Relaxed structures from a DFT study of the aqueous cleavage of the Si-O bond of Si(OSiH3)3-OH (a cluster model of SiO2) by F⁻; 3 further explicit waters

They can include metastable forms and fragments. Learned potentials proposed many of the starting structures.

The reactants' complex (1 F, 16 H, 7 O and 4 Si atoms, charge -1, singlet), relaxed in B3LYP-D4 in a continuum of water:
28
pbc="F F F"
Si -0.494 -2.385 -1.363
O -0.135 -0.943 -0.627
Si -0.425 0.662 -0.815
O 0.745 1.441 -0.003
Si 2.33 1.569 0.425
O -0.341 1.026 -2.398
Si 0.643 1.391 -3.668
O -1.892 1.076 -0.302
F -2.577 0.417 1.989
O -2.063 -2.194 2.118
O 0.806 -1.465 2.112
O -0.353 0.746 3.296
H 0.042 -3.462 -0.503
H 0.151 -2.429 -2.696
H -1.96 -2.527 -1.516
H 2.404 1.831 1.88
H 2.937 2.699 -0.316
H 3.049 0.315 0.099
H 0.626 0.266 -4.632
H 2.027 1.611 -3.181
H 0.139 2.62 -4.322
H -2.188 0.809 0.642
H -1.089 -2.162 2.173
H -2.314 -1.239 2.057
H 0.65 -1.314 1.163
H 0.475 -0.641 2.545
H -1.226 0.691 2.816
H 0.034 1.592 3.026

The products' complex (1 F, 16 H, 7 O and 4 Si atoms, charge -1, singlet), relaxed in B3LYP-D4 in a continuum of water:
28
pbc="F F F"
Si 2.315 -0.045 -2.857
O 1.876 0.069 -1.279
Si 0.426 0.286 -0.472
O -0.532 -1.047 -0.17
Si -1.719 -1.799 -1.021
O 1.239 0.119 1.08
Si 2.818 -0.173 1.402
O -3.126 0.166 2.072
F -0.38 0.519 -2.006
O -0.143 1.819 -0.052
O -2.885 1.968 -0.099
O -0.533 -0.066 3.13
H 3.77 -0.336 -2.877
H 2.079 1.224 -3.591
H 1.603 -1.148 -3.548
H -2.205 -2.921 -0.179
H -1.208 -2.359 -2.297
H -2.865 -0.902 -1.311
H 3.714 0.91 0.919
H 2.949 -0.243 2.882
H 3.293 -1.466 0.845
H -3.057 0.789 1.316
H 0.149 2.088 0.831
H -0.434 -0.954 3.504
H -2.208 0.085 2.415
H -1.898 1.964 -0.145
H 0.13 -0.026 2.394
H -3.167 1.48 -0.887

An intermediate (1 F, 16 H, 7 O and 4 Si atoms, charge -1, singlet), relaxed in B3LYP-D4 in a continuum of water:
28
pbc="F F F"
Si 0.244 -0.36 2.714
O 0.365 -0.721 1.119
Si 0.707 0.356 -0.201
O -0.921 0.578 -0.555
Si -1.654 1.512 -1.707
O 1.432 1.456 0.829
Si 2.086 2.953 0.653
O 1.554 -0.868 -0.992
F 1.11 1.426 -1.561
O -2.806 -1.228 0.553
O -0.74 -3.195 0.602
O 0.123 -3.004 -2.065
H 1.567 -0.136 3.351
H -0.612 0.827 2.966
H -0.384 -1.533 3.376
H -1.331 2.949 -1.544
H -1.314 1.07 -3.08
H -3.113 1.332 -1.504
H 3.3 2.929 -0.2
H 2.475 3.409 2.011
H 1.112 3.92 0.091
H 1.968 -0.549 -1.808
H -2.159 -0.563 0.239
H -2.264 -2.043 0.601
H -0.267 -2.357 0.814
H -0.546 -3.311 -0.353
H 0.629 -2.232 -1.718
H -0.561 -2.617 -2.631
